Relaxed point defects in GeSiSe2Te2 (C2)

Each is one defect in a periodic cell, named by the atoms that it adds and removes. Nearby atoms may have rearranged, and its site needn't be the most stable one. Unless it was free, the lattice is the bulk crystal's, which may come from another functional.

One Se vacancy (Ge8Se15Si8Te16, charge +2), loosely relaxed in r2SCAN+rVV10:
47
Lattice="8.2082 0 -8.5967 8.91 0 8.6452 8.5591 -9.8036 0.0242" pbc="T T T"
Se 14.656 -7.314 -8.464
Se 10.441 -2.413 -8.427
Si 14.682 -6.222 -6.45
Si 10.496 -1.201 -6.484
Te 16.886 -9.751 -6.393
Te 12.531 -4.926 -6.346
Se 14.654 -7.301 -4.422
Se 10.5 -2.269 -4.444
Ge 8.442 -3.47 -4.291
Ge 12.602 -8.534 -4.231
Se 10.565 -7.27 -4.176
Se 6.301 -2.358 -4.183
Se 19.175 -7.351 -4.058
Se 14.962 -2.46 -4.096
Te 16.754 -9.522 -2.339
Te 12.751 -4.827 -2.323
Si 10.589 -6.118 -2.199
Te 8.447 -4.821 -2.098
Si 6.211 -1.319 -2.143
Si 14.961 -1.282 -2.138
Te 12.812 -0.006 -2.06
Te 12.654 -9.789 -1.961
Si 19.215 -6.298 -2.027
Te 17.008 -5.118 -1.919
Se 10.605 -7.252 -0.214
Se 6.349 -2.434 -0.163
Ge 17.887 -9.367 -0.106
Ge 12.813 -3.483 -0.13
Se 14.901 -2.341 -0.095
Ge 8.541 -8.478 -0.035
Se 19.285 -7.478 -0.022
Ge 4.282 -3.652 0.022
Se 10.699 -2.264 0.255
Te 13.012 -9.715 2.038
Te 12.694 -5.145 1.965
Te 17.092 -4.7 2.028
Te 8.66 -4.989 2.154
Te 8.552 -0.135 2.244
Te 12.889 -0.091 2.199
Si 10.753 -1.368 2.409
Si 14.94 -5.662 2.701
Se 15.142 -7.293 4.177
Ge 13.025 -8.538 4.337
Se 10.87 -2.632 4.283
Ge 8.751 -3.785 4.442
Te 13.09 -4.931 6.43
Te 8.897 -0.018 6.37

One Se vacancy (Ge8Se15Si8Te16, charge -2), loosely relaxed in r2SCAN+rVV10:
47
Lattice="8.2082 0 -8.5967 8.91 0 8.6452 8.5591 -9.8036 0.0242" pbc="T T T"
Se 10.382 -2.362 -8.453
Si 10.49 -1.247 -6.472
Si 14.711 -6.15 -6.434
Te 16.896 -9.758 -6.305
Te 12.536 -4.913 -6.338
Se 10.499 -2.395 -4.508
Se 14.745 -7.281 -4.444
Ge 8.392 -3.64 -4.376
Ge 12.684 -8.517 -4.25
Se 6.276 -2.491 -4.203
Se 19.129 -7.355 -4.093
Se 10.625 -7.292 -4.09
Se 14.898 -2.404 -4.075
Si 6.421 -1.331 -2.238
Te 8.623 -0.29 -2.171
Si 19.194 -6.276 -2.072
Si 10.648 -6.149 -2.109
Te 12.835 -4.926 -2.138
Si 14.883 -1.278 -2.077
Te 12.875 -9.743 -1.994
Te 17.073 -4.906 -1.987
Te 8.526 -4.832 -2.047
Te 12.697 -0.057 -2.029
Se 6.286 -2.418 -0.198
Ge 16.666 -8.287 -0.121
Se 19.08 -7.429 -0.149
Se 10.632 -7.284 -0.118
Se 14.922 -2.396 -0.087
Ge 8.576 -8.526 0.023
Ge 4.222 -3.64 -0.017
Ge 12.838 -3.639 0.133
Se 6.522 -7.281 0.171
Se 10.801 -2.366 0.194
Si 15.067 -6.555 2.043
Te 8.666 -4.883 2.107
Te 4.475 0.001 2.078
Te 21.469 -9.795 2.157
Te 17.131 -9.734 2.199
Te 17.195 -5.135 2.181
Si 10.689 -1.205 2.181
Te 13.021 -4.945 2.302
Se 10.826 -2.381 4.15
Se 14.953 -7.128 4.347
Ge 13.032 -8.515 4.374
Ge 8.757 -3.609 4.369
Te 17.368 -9.769 6.396
Te 13.143 -4.979 6.421

One Se vacancy (Ge8Se15Si8Te16, charge +1, atomic moments summing to 0.6 μB), relaxed in r2SCAN+rVV10:
47
Lattice="8.2082 0 -8.5967 8.91 0 8.6452 8.5591 -9.8036 0.0242" pbc="T T T"
Se 14.66 -7.319 -8.48
Se 10.424 -2.358 -8.387
Si 14.653 -6.212 -6.475
Te 12.536 -4.886 -6.394
Si 10.503 -1.168 -6.431
Te 16.915 -9.679 -6.301
Se 14.611 -7.315 -4.465
Se 10.52 -2.273 -4.413
Ge 12.545 -8.545 -4.309
Ge 8.457 -3.465 -4.259
Se 10.504 -7.28 -4.196
Se 6.309 -2.402 -4.167
Se 14.927 -2.423 -4.115
Se 19.205 -7.333 -4.012
Te 16.528 -9.234 -2.304
Te 12.768 -4.904 -2.296
Si 10.601 -6.166 -2.2
Si 6.232 -1.236 -2.18
Te 8.481 -4.83 -2.077
Si 14.927 -1.337 -2.102
Te 4.003 -0.089 -2.126
Si 19.232 -6.194 -2.015
Te 16.998 -5.057 -1.973
Te 12.793 -0.028 -1.975
Ge 18.227 -9.473 -0.337
Se 10.611 -7.291 -0.206
Se 6.352 -2.307 -0.161
Ge 12.856 -3.649 -0.054
Se 14.916 -2.444 -0.084
Ge 8.537 -8.505 0.002
Se 19.205 -7.259 -0.009
Ge 4.302 -3.559 -0.004
Se 10.734 -2.567 0.277
Te 12.736 -5.287 2.036
Te 8.607 -0.162 2.01
Te 13.053 -9.749 2.128
Te 8.613 -4.956 2.116
Te 17.081 -4.707 2.072
Te 12.873 -0.102 2.121
Si 10.74 -1.418 2.302
Si 14.977 -5.701 2.843
Se 10.84 -2.583 4.246
Se 15.181 -7.33 4.335
Ge 13.04 -8.543 4.421
Ge 8.731 -3.73 4.399
Te 13.062 -4.769 6.375
Te 8.859 -0.06 6.417

One Se vacancy (Ge8Se15Si8Te16, charge -1, atomic moments summing to 0.6 μB), loosely relaxed in r2SCAN+rVV10:
47
Lattice="8.2082 0 -8.5967 8.91 0 8.6452 8.5591 -9.8036 0.0242" pbc="T T T"
Se 14.723 -7.284 -8.423
Si 10.459 -1.25 -6.468
Si 14.715 -6.164 -6.422
Te 16.859 -9.782 -6.336
Te 12.536 -4.929 -6.331
Se 10.404 -2.354 -4.459
Se 14.734 -7.291 -4.431
Ge 12.675 -8.527 -4.252
Ge 8.344 -3.632 -4.344
Se 6.26 -2.447 -4.19
Se 10.63 -7.279 -4.103
Se 19.169 -7.316 -4.098
Se 14.911 -2.407 -4.064
Te 12.821 -4.904 -2.214
Si 6.35 -1.309 -2.201
Si 10.639 -6.134 -2.121
Te 8.479 -4.862 -2.054
Si 14.92 -1.254 -2.084
Te 8.485 -0.085 -2.13
Te 12.779 -9.781 -2.003
Si 19.142 -6.273 -2.048
Te 16.999 -4.959 -1.999
Te 12.732 -0.021 -2.035
Se 6.29 -2.431 -0.185
Se 19.047 -7.414 -0.095
Se 10.619 -7.248 -0.119
Se 14.933 -2.357 -0.084
Ge 8.575 -8.512 0.013
Ge 4.245 -3.661 0.006
Ge 12.882 -3.635 0.049
Ge 16.69 -8.283 0.112
Se 2.211 -2.372 0.141
Se 10.829 -2.397 0.191
Si 15.207 -6.454 1.986
Te 17.295 -5.019 2.125
Te 8.672 -4.908 2.109
Te 4.444 -0.007 2.087
Te 12.938 -0.002 2.127
Te 13.053 -5.051 2.181
Si 10.751 -1.258 2.187
Te 8.594 -0.031 2.257
Se 15.069 -7.25 4.194
Se 10.845 -2.445 4.155
Ge 13.046 -8.513 4.355
Ge 8.755 -3.641 4.369
Te 17.42 -9.776 6.4
Te 13.079 -4.976 6.437

One Te vacancy (Ge8Se16Si8Te15, charge +2), relaxed in r2SCAN+rVV10:
47
Lattice="8.2082 0 -8.5967 8.91 0 8.6452 8.5591 -9.8036 0.0242" pbc="T T T"
Se 14.639 -7.357 -8.468
Si 14.636 -6.238 -6.479
Te 12.524 -4.904 -6.411
Si 10.45 -1.201 -6.378
Te 16.832 -9.773 -6.281
Se 14.654 -7.353 -4.492
Se 10.453 -2.323 -4.367
Ge 12.635 -8.672 -4.302
Ge 8.423 -3.576 -4.227
Se 14.771 -2.418 -4.177
Se 6.364 -2.377 -4.087
Te 12.789 -5.126 -2.392
Te 17.04 -9.618 -2.287
Si 10.573 -6.341 -2.281
Te 8.509 -4.945 -2.052
Si 14.818 -1.328 -2.149
Si 6.363 -1.17 -2.131
Te 12.737 -9.784 -1.988
Si 19.403 -6.07 -2.021
Te 12.693 -0.014 -1.972
Te 17.123 -4.892 -1.937
Ge 16.775 -7.47 -0.872
Se 10.572 -7.393 -0.238
Ge 12.743 -3.773 -0.241
Se 14.798 -2.549 -0.204
Se 19.029 -7.209 -0.067
Se 6.471 -2.235 -0.102
Ge 8.496 -8.591 0.03
Ge 4.41 -3.485 0.038
Se 2.314 -2.3 0.21
Se 10.752 -2.558 0.36
Se 14.868 -7.486 0.541
Te 8.629 -5.019 2.062
Te 17.228 -4.807 2.133
Te 13.126 -0.278 2.138
Te 12.786 -4.87 2.162
Te 4.452 -0.004 2.202
Si 15.127 -6.102 2.382
Si 11.729 -2.343 2.418
Ge 8.573 -3.687 4.248
Se 15.132 -7.256 4.34
Se 10.511 -2.22 4.321
Ge 13.054 -8.483 4.444
Se 19.446 -7.487 4.373
Se 11.048 -7.167 4.571
Te 13.256 -4.731 6.4
Te 8.766 -0.071 6.411

One Te vacancy (Ge8Se16Si8Te15, charge -2), relaxed in r2SCAN+rVV10:
47
Lattice="8.2082 0 -8.5967 8.91 0 8.6452 8.5591 -9.8036 0.0242" pbc="T T T"
Se 14.704 -7.301 -8.425
Si 10.466 -1.275 -6.454
Si 14.744 -6.185 -6.425
Te 12.596 -4.895 -6.342
Te 8.296 -0.016 -6.35
Se 10.467 -2.39 -4.457
Se 14.717 -7.324 -4.44
Ge 12.661 -8.583 -4.331
Ge 8.392 -3.618 -4.31
Se 10.578 -7.354 -4.198
Se 6.343 -2.386 -4.135
Si 10.596 -6.222 -2.206
Te 12.768 -5.004 -2.232
Si 6.392 -1.217 -2.157
Te 17.024 -9.699 -2.103
Te 8.475 -4.897 -2.06
Si 14.903 -1.312 -2.149
Te 4.183 -0.015 -2.08
Si 19.187 -6.258 -2.019
Te 17.002 -5.002 -2.038
Te 12.77 -0.009 -2.039
Se 10.604 -7.316 -0.186
Se 14.875 -2.474 -0.185
Se 6.387 -2.376 -0.166
Se 19.196 -7.403 -0.086
Ge 8.546 -8.546 0.018
Ge 4.333 -3.62 0.004
Ge 12.73 -3.61 0.002
Se 15.07 -7.206 0.145
Se 2.255 -2.402 0.15
Se 10.759 -2.281 0.182
Ge 17.1 -8.774 0.473
Te 12.962 -9.783 2.079
Si 14.999 -6.16 2.118
Te 8.689 -4.913 2.101
Te 17.205 -4.922 2.106
Si 10.498 -1.034 2.166
Te 12.952 -0.189 2.164
Te 12.892 -4.809 2.304
Se 15.134 -7.341 4.092
Se 10.808 -2.378 4.114
Ge 13.059 -8.522 4.345
Ge 8.807 -3.615 4.365
Se 6.735 -2.369 4.422
Se 11.015 -7.279 4.507
Te 13.103 -4.907 6.412
Te 8.867 -0.058 6.412

One Te vacancy (Ge8Se16Si8Te15, charge +1, atomic moments summing to 0.6 μB), relaxed in r2SCAN+rVV10:
47
Lattice="8.2082 0 -8.5967 8.91 0 8.6452 8.5591 -9.8036 0.0242" pbc="T T T"
Se 14.707 -7.318 -8.419
Se 10.433 -2.385 -8.392
Si 14.696 -6.206 -6.423
Te 12.507 -4.992 -6.389
Si 10.454 -1.285 -6.379
Te 8.305 -0.01 -6.28
Se 14.749 -7.334 -4.435
Se 10.476 -2.402 -4.378
Ge 12.724 -8.642 -4.26
Ge 8.423 -3.625 -4.271
Se 10.601 -7.49 -4.207
Se 6.335 -2.46 -4.111
Te 12.777 -5.097 -2.362
Si 10.597 -6.339 -2.221
Si 14.826 -1.262 -2.165
Si 19.279 -6.098 -2.122
Te 8.511 -4.96 -2.061
Si 6.424 -1.321 -2.126
Te 12.871 -9.786 -1.964
Te 21.248 -9.77 -1.957
Te 17.133 -4.722 -2.032
Te 8.644 -0.214 -1.906
Ge 16.593 -7.549 -1.082
Se 10.65 -7.397 -0.182
Se 18.875 -7.221 -0.185
Ge 12.804 -3.737 -0.206
Se 14.846 -2.487 -0.228
Se 6.373 -2.402 -0.096
Ge 4.301 -3.597 0.031
Ge 8.553 -8.57 0.085
Se 10.816 -2.485 0.311
Se 14.7 -7.352 0.537
Te 8.633 -4.903 2.052
Te 17.243 -4.899 2.121
Te 13.168 -0.166 2.129
Te 12.816 -4.75 2.219
Te 4.414 -0.028 2.165
Si 15.099 -6.112 2.384
Si 11.757 -2.224 2.378
Ge 8.637 -3.552 4.243
Se 10.499 -1.989 4.226
Ge 12.984 -8.483 4.399
Se 15.05 -7.239 4.357
Se 6.59 -2.334 4.399
Se 10.944 -7.227 4.481
Te 13.201 -4.83 6.401
Te 8.782 0 6.434

One Te vacancy (Ge8Se16Si8Te15, charge -1, atomic moments summing to 0.6 μB), loosely relaxed in r2SCAN+rVV10:
47
Lattice="8.2082 0 -8.5967 8.91 0 8.6452 8.5591 -9.8036 0.0242" pbc="T T T"
Se 14.689 -7.313 -8.447
Se 10.465 -2.387 -8.421
Si 14.734 -6.208 -6.443
Si 10.468 -1.254 -6.43
Te 12.592 -4.914 -6.337
Te 8.283 -0.016 -6.347
Se 14.706 -7.346 -4.45
Se 10.485 -2.373 -4.438
Ge 12.637 -8.57 -4.31
Ge 8.403 -3.582 -4.303
Se 10.571 -7.339 -4.174
Se 14.849 -2.418 -4.156
Se 19.211 -7.3 -4.085
Se 6.351 -2.347 -4.116
Si 10.579 -6.218 -2.173
Te 12.762 -4.999 -2.199
Si 14.893 -1.324 -2.151
Te 17.06 -9.736 -2.061
Te 8.454 -4.901 -2.076
Si 6.391 -1.228 -2.113
Te 4.162 -0.046 -2.085
Te 12.77 -0.012 -2.051
Si 19.185 -6.229 -2.049
Te 17.012 -4.947 -2.048
Se 10.577 -7.328 -0.169
Se 14.865 -2.447 -0.156
Se 19.278 -7.35 -0.087
Se 6.376 -2.387 -0.133
Ge 8.526 -8.568 0.012
Ge 4.315 -3.621 0.02
Ge 12.772 -3.636 0.028
Se 10.742 -2.337 0.072
Se 15.239 -7.388 0.28
Ge 17.332 -8.843 0.471
Si 10.523 -1.047 1.976
Te 12.958 -9.753 2.068
Te 8.697 -4.956 2.092
Te 17.2 -4.867 2.103
Te 12.863 -0.044 2.072
Si 15.067 -6.192 2.186
Te 12.891 -4.902 2.286
Se 10.652 -2.211 4.001
Se 15.131 -7.298 4.194
Ge 13.067 -8.514 4.343
Ge 8.725 -3.611 4.311
Te 13.084 -4.85 6.399
Te 8.873 -0.096 6.414

One Si vacancy (Ge8Se16Si7Te16, charge -4), loosely relaxed in r2SCAN+rVV10:
47
Lattice="8.2082 0 -8.5967 8.91 0 8.6452 8.5591 -9.8036 0.0242" pbc="T T T"
Te 12.562 -5.15 -6.524
Si 10.382 -1.201 -6.468
Te 16.871 -9.614 -6.349
Se 10.504 -2.365 -4.494
Se 14.368 -7.005 -4.348
Ge 8.486 -3.634 -4.253
Ge 12.674 -8.534 -4.233
Se 19.132 -7.306 -4.092
Se 6.398 -2.454 -4.125
Te 13.078 -5.249 -2.325
Te 16.962 -9.769 -2.206
Si 10.768 -6.313 -2.233
Si 19.153 -6.141 -2.105
Si 6.313 -1.349 -2.094
Si 14.887 -1.333 -2.124
Te 4.121 -0.175 -2.075
Te 8.721 -4.845 -1.987
Te 17.078 -4.782 -2.01
Te 12.724 -0.018 -2
Se 10.721 -7.395 -0.235
Se 6.301 -2.524 -0.152
Se 19.203 -7.306 -0.117
Ge 12.709 -3.737 -0.132
Se 14.787 -2.448 -0.127
Ge 8.455 -8.34 -0.042
Ge 17.146 -8.525 0.057
Ge 4.132 -3.709 0.122
Se 2.148 -2.248 0.124
Se 15.089 -7.282 0.232
Se 10.668 -2.428 0.289
Se 6.683 -6.977 0.397
Te 12.948 -9.792 2.124
Te 21.587 -9.76 2.107
Si 15.046 -6.14 2.227
Te 8.3 -5.192 2.219
Te 17.266 -4.963 2.163
Te 12.884 -4.892 2.238
Si 10.888 -1.263 2.217
Te 17.257 -9.784 2.305
Se 15.058 -7.285 4.216
Ge 8.856 -3.713 4.153
Se 10.887 -2.245 4.24
Ge 12.989 -8.529 4.386
Se 19.377 -7.52 4.522
Se 6.745 -2.43 4.493
Te 13.059 -4.831 6.394
Te 8.812 -0.08 6.443

One Si vacancy (Ge8Se16Si7Te16, charge -3, atomic moments summing to 0.6 μB), loosely relaxed in r2SCAN+rVV10:
47
Lattice="8.2082 0 -8.5967 8.91 0 8.6452 8.5591 -9.8036 0.0242" pbc="T T T"
Se 10.451 -2.398 -8.35
Te 16.895 -9.696 -6.353
Si 10.447 -1.232 -6.402
Te 12.961 -5.108 -6.32
Se 10.549 -2.371 -4.417
Se 14.366 -7.123 -4.253
Ge 12.609 -8.571 -4.206
Ge 8.507 -3.608 -4.24
Se 10.455 -7.461 -4.105
Se 19.158 -7.252 -4.088
Se 6.429 -2.414 -4.104
Se 14.836 -2.377 -4.14
Te 16.918 -9.685 -2.224
Si 10.716 -6.281 -2.189
Te 12.996 -5.17 -2.228
Si 19.154 -6.066 -2.118
Te 17.018 -4.783 -2.101
Si 6.3 -1.306 -2.085
Si 14.877 -1.308 -2.144
Te 4.034 -0.271 -2.096
Te 21.322 -9.732 -1.965
Te 8.636 -4.858 -1.995
Se 10.726 -7.393 -0.197
Ge 8.575 -8.51 -0.083
Se 19.195 -7.245 -0.144
Ge 12.708 -3.681 -0.078
Se 6.394 -2.451 -0.13
Se 14.78 -2.415 -0.142
Ge 17.143 -8.479 0.058
Se 6.76 -7.175 0.157
Se 15.093 -7.238 0.232
Ge 4.304 -3.714 0.229
Se 10.631 -2.428 0.206
Te 8.041 -5.253 2.028
Te 12.972 -9.762 2.117
Te 21.529 -9.794 2.125
Te 17.252 -4.872 2.136
Si 15.065 -6.106 2.226
Si 10.817 -1.284 2.157
Te 17.221 -9.767 2.294
Te 12.9 -4.841 2.275
Ge 8.658 -3.731 4.057
Se 10.758 -2.416 4.11
Se 15.071 -7.232 4.221
Ge 13.011 -8.487 4.373
Te 8.907 -0.224 6.417
Te 13.107 -4.812 6.481

One Ge vacancy (Ge7Se16Si8Te16, charge -4), relaxed in r2SCAN+rVV10:
47
Lattice="8.2082 0 -8.5967 8.91 0 8.6452 8.5591 -9.8036 0.0242" pbc="T T T"
Se 14.83 -7.342 -8.357
Si 14.655 -6.139 -6.591
Te 12.64 -4.638 -6.3
Si 10.288 -1.269 -6.232
Te 16.836 -9.68 -5.989
Se 14.642 -7.098 -4.475
Se 10.446 -2.658 -4.417
Ge 12.656 -8.419 -4.342
Ge 8.37 -3.841 -4.226
Se 10.623 -7.209 -4.141
Se 14.883 -2.494 -4.075
Te 16.956 -9.611 -2.818
Si 6.346 -1.254 -2.442
Te 12.677 -4.744 -2.285
Te 12.782 -9.756 -2.124
Si 15.032 -1.232 -2.148
Si 10.707 -6.318 -1.981
Si 19.168 -6.177 -2
Te 8.416 -5.203 -2.017
Te 17.009 -4.903 -1.999
Te 12.741 -0.093 -2.018
Se 6.386 -2.242 -0.345
Se 10.769 -7.511 -0.197
Ge 17.088 -8.83 -0.109
Se 19.122 -7.406 -0.109
Se 14.87 -2.35 -0.109
Ge 12.853 -3.623 0.006
Ge 4.27 -3.447 0.034
Se 15.045 -7.461 0.206
Se 2.2 -2.195 0.219
Se 10.776 -2.379 0.267
Te 21.56 -9.777 2.092
Si 15.043 -6.281 2.14
Te 17.215 -5.029 2.101
Te 8.67 -4.93 2.102
Te 12.89 -4.984 2.217
Te 4.312 -0.078 2.191
Si 10.832 -1.242 2.256
Te 17.29 -9.708 2.398
Se 15.072 -7.335 4.19
Se 10.875 -2.415 4.216
Ge 8.774 -3.613 4.32
Ge 13.017 -8.562 4.423
Se 15.163 -2.685 4.435
Se 11.031 -7.203 4.537
Te 13.069 -4.833 6.479
Te 17.368 -9.771 6.775

One Ge vacancy (Ge7Se16Si8Te16, charge -3, atomic moments summing to 0.6 μB), relaxed in r2SCAN+rVV10:
47
Lattice="8.2082 0 -8.5967 8.91 0 8.6452 8.5591 -9.8036 0.0242" pbc="T T T"
Se 14.616 -7.401 -8.491
Si 14.732 -6.221 -6.642
Te 12.736 -4.69 -6.359
Si 10.319 -1.281 -6.249
Te 16.854 -9.725 -5.953
Se 14.658 -7.161 -4.531
Se 10.497 -2.685 -4.453
Ge 12.639 -8.447 -4.361
Ge 8.37 -3.793 -4.264
Se 10.621 -7.214 -4.166
Se 14.935 -2.317 -4.024
Te 16.98 -9.631 -2.825
Si 6.364 -1.265 -2.441
Te 12.758 -4.805 -2.278
Te 12.805 -9.748 -2.135
Te 8.479 -5.114 -2.053
Si 10.721 -6.292 -2.03
Si 19.166 -6.173 -2.001
Te 16.969 -4.957 -2.035
Si 14.974 -1.177 -2.009
Te 12.676 -0.095 -2.013
Se 6.423 -2.227 -0.337
Se 10.685 -7.45 -0.205
Ge 17.095 -8.801 -0.13
Se 19.126 -7.375 -0.093
Ge 12.856 -3.684 0.022
Ge 4.304 -3.421 0.01
Se 14.863 -2.389 -0.046
Se 15.038 -7.467 0.21
Se 10.79 -2.426 0.25
Se 2.219 -2.207 0.205
Si 15.062 -6.293 2.15
Te 8.73 -4.976 2.088
Te 17.227 -5.037 2.103
Te 12.988 -0.055 2.091
Te 12.891 -5.019 2.241
Si 10.801 -1.281 2.24
Te 4.312 -0.052 2.191
Te 17.264 -9.756 2.343
Se 15.098 -7.321 4.216
Se 10.803 -2.403 4.242
Ge 8.727 -3.625 4.324
Ge 13.042 -8.543 4.425
Se 15.147 -2.674 4.417
Se 11.052 -7.192 4.535
Te 13.043 -4.794 6.459
Te 17.249 -9.509 7.095

One interstitial Se atom (Ge8Se17Si8Te16, charge -2), loosely relaxed in r2SCAN+rVV10:
49
Lattice="8.2082 0 -8.5967 8.91 0 8.6452 8.5591 -9.8036 0.0242" pbc="T T T"
Se 10.392 -2.688 -8.411
Si 10.529 -1.383 -6.567
Si 15.03 -6.14 -6.474
Te 17.1 -9.738 -6.405
Te 12.788 -4.959 -6.137
Se 15.44 -7.557 -4.776
Se 10.234 -2.222 -4.451
Ge 8.143 -3.437 -4.285
Se 6.115 -2.137 -4.218
Se 19.125 -7.509 -4.036
Ge 12.215 -8.19 -3.921
Se 14.864 -2.484 -3.775
Te 13.712 -6.111 -3.266
Se 11.624 -4.464 -2.525
Si 10.081 -6.01 -2.298
Te 16.839 -9.764 -2.118
Si 19.164 -6.297 -2.098
Te 7.95 -4.748 -2.066
Si 6.069 -1.17 -2.142
Te 17.06 -4.932 -2.046
Te 12.721 -0.121 -1.908
Te 3.88 -0.014 -1.896
Si 14.956 -1.309 -1.783
Se 10.521 -7.011 -0.295
Se 6.144 -2.365 -0.196
Ge 8.642 -8.465 -0.041
Se 19.083 -7.329 -0.044
Ge 16.987 -8.515 0.146
Se 6.609 -7.199 0.098
Ge 4.273 -3.889 0.072
Ge 13.171 -3.806 0.087
Se 14.972 -7.227 0.329
Se 11.117 -2.292 0.329
Se 15.075 -2.126 0.289
Te 8.758 -4.53 1.945
Te 17.09 -4.894 2.232
Te 4.562 -0.244 2.173
Si 10.884 -1.149 2.252
Te 8.578 -0.098 2.291
Te 21.475 -9.445 2.445
Si 14.935 -6.189 2.4
Te 12.884 -4.862 2.567
Se 15.075 -7.49 4.273
Ge 8.785 -3.566 4.343
Se 10.802 -2.244 4.286
Ge 13.019 -8.707 4.429
Se 18.908 -7.365 4.527
Te 13.121 -5.057 6.394
Te 8.816 -0.006 6.401

One interstitial Te atom (Ge8Se16Si8Te17, charge -2), loosely relaxed in r2SCAN+rVV10:
49
Lattice="8.2082 0 -8.5967 8.91 0 8.6452 8.5591 -9.8036 0.0242" pbc="T T T"
Se 14.685 -7.198 -8.352
Si 10.242 -1.311 -6.516
Si 14.708 -6.076 -6.364
Te 16.69 -9.776 -6.288
Te 12.579 -4.781 -6.216
Se 10.331 -2.462 -4.55
Ge 8.308 -3.757 -4.352
Se 14.785 -7.164 -4.345
Ge 12.78 -8.464 -4.198
Se 19.071 -7.45 -4.219
Se 10.743 -7.182 -4.017
Se 14.919 -2.367 -3.999
Te 8.397 -0.069 -2.499
Si 6.324 -1.376 -2.385
Si 19.13 -6.359 -2.197
Te 12.794 -4.773 -2.098
Te 4.199 -0.078 -2.067
Si 10.69 -6.103 -1.999
Te 17.034 -4.977 -2.027
Te 8.5 -4.902 -2
Si 14.921 -1.228 -2.025
Te 12.704 -0.043 -2.017
Se 6.217 -2.747 -0.524
Se 19.063 -7.419 -0.222
Ge 4.012 -3.787 -0.056
Ge 16.89 -8.825 0.009
Se 10.656 -7.286 -0.034
Se 14.971 -2.353 -0.039
Ge 8.53 -8.459 0.098
Se 14.858 -7.317 0.126
Se 19.099 -2.429 0.137
Ge 12.805 -3.46 0.159
Se 10.703 -2.2 0.422
Te 7.559 -1.224 1.446
Te 4.258 -0.191 1.988
Si 14.952 -6.247 2.087
Te 17.22 -5.155 2.106
Te 8.736 -4.953 2.151
Te 13.171 -0.038 2.233
Te 12.873 -4.86 2.347
Si 10.915 -1.124 2.453
Te 17.714 -9.215 2.921
Se 14.95 -7.358 4.105
Ge 12.931 -8.676 4.27
Se 15.122 -2.58 4.323
Se 10.888 -2.472 4.323
Ge 8.782 -3.613 4.39
Te 13.08 -5.137 6.331
Te 17.373 -9.676 6.47

One interstitial Si atom (Ge8Se16Si9Te16, charge +4), relaxed in r2SCAN+rVV10:
49
Lattice="8.2082 0 -8.5967 8.91 0 8.6452 8.5591 -9.8036 0.0242" pbc="T T T"
Se 14.683 -7.375 -8.515
Si 14.616 -6.353 -6.494
Si 10.472 -1.23 -6.418
Te 8.256 -0.062 -6.33
Te 12.603 -4.921 -6.211
Se 14.719 -7.431 -4.48
Ge 8.424 -3.488 -4.384
Se 10.512 -2.349 -4.409
Ge 12.651 -8.666 -4.285
Se 10.587 -7.425 -4.084
Se 6.314 -2.416 -4.079
Se 14.79 -2.357 -4.142
Te 12.734 -4.929 -2.305
Te 17.18 -9.696 -2.234
Si 6.507 -1.184 -2.189
Si 10.706 -6.347 -2.072
Si 19.17 -6.124 -2.065
Te 8.401 -5.093 -2.14
Te 16.917 -4.973 -2.088
Si 14.859 -1.252 -2.128
Te 21.304 -9.725 -1.981
Te 4.249 -0.073 -2.004
Se 10.611 -7.37 -0.052
Se 19.176 -7.224 -0.059
Se 14.767 -2.38 -0.116
Ge 8.543 -8.636 0.027
Ge 17.108 -8.439 0.045
Ge 12.849 -3.775 -0.022
Si 8.559 -3.63 0.006
Se 6.558 -2.325 -0.047
Se 10.582 -2.34 0.049
Ge 4.28 -3.753 0.117
Se 15.038 -7.228 0.16
Se 2.362 -2.367 0.165
Te 12.936 -9.713 2.095
Te 12.88 -0.111 2.051
Si 15.088 -6.137 2.167
Te 8.717 -5.103 2.166
Te 17.331 -4.957 2.164
Si 10.61 -1.195 2.187
Te 17.075 -9.687 2.326
Te 12.905 -4.886 2.304
Se 10.767 -2.435 4.081
Se 15.109 -7.248 4.173
Ge 13.031 -8.463 4.363
Ge 8.664 -3.51 4.41
Se 10.994 -7.2 4.507
Te 13.128 -4.858 6.434
Te 8.9 -0.137 6.422

One interstitial Si atom (Ge8Se16Si9Te16, charge +3, atomic moments summing to 0.6 μB), loosely relaxed in r2SCAN+rVV10:
49
Lattice="8.2082 0 -8.5967 8.91 0 8.6452 8.5591 -9.8036 0.0242" pbc="T T T"
Se 10.292 -2.374 -8.526
Si 14.693 -6.116 -6.534
Si 10.35 -1.28 -6.494
Te 16.784 -9.775 -6.346
Te 12.57 -4.82 -6.304
Se 14.774 -7.148 -4.489
Se 10.356 -2.412 -4.491
Ge 8.279 -3.589 -4.362
Ge 12.672 -8.331 -4.282
Se 19.14 -7.443 -4.105
Se 10.566 -7.173 -4.059
Se 14.947 -2.425 -4.05
Si 6.225 -1.286 -2.343
Te 12.758 -4.831 -2.241
Te 12.773 -9.645 -2.072
Si 19.134 -6.329 -2.119
Te 16.987 -5.044 -2.071
Te 8.619 -0.42 -2.091
Si 10.639 -6.121 -2.014
Te 8.407 -4.8 -1.974
Si 14.977 -1.291 -2.048
Te 12.784 -0.075 -2.004
Se 6.035 -2.305 -0.25
Se 19.141 -7.432 -0.088
Ge 17.09 -8.629 0.022
Ge 8.559 -8.486 0.025
Se 10.639 -7.256 -0.045
Ge 4.02 -3.747 -0.013
Si 8.566 -2.714 0.019
Se 15.048 -2.395 -0.024
Se 6.484 -7.258 0.096
Ge 13.103 -3.761 0.072
Se 15.04 -7.418 0.168
Se 11.094 -2.313 0.283
Te 8.728 -4.81 2.035
Te 21.453 -9.639 2.14
Te 8.5 -0.43 2.097
Te 4.342 -0.083 2.082
Si 15.119 -6.344 2.202
Te 17.286 -5.072 2.185
Te 12.971 -5.058 2.281
Si 10.894 -1.278 2.369
Se 15.129 -7.463 4.194
Se 10.933 -2.438 4.316
Ge 13.025 -8.634 4.358
Ge 8.819 -3.592 4.409
Se 15.068 -2.448 4.36
Te 17.446 -9.775 6.434
Te 13.083 -5.067 6.433
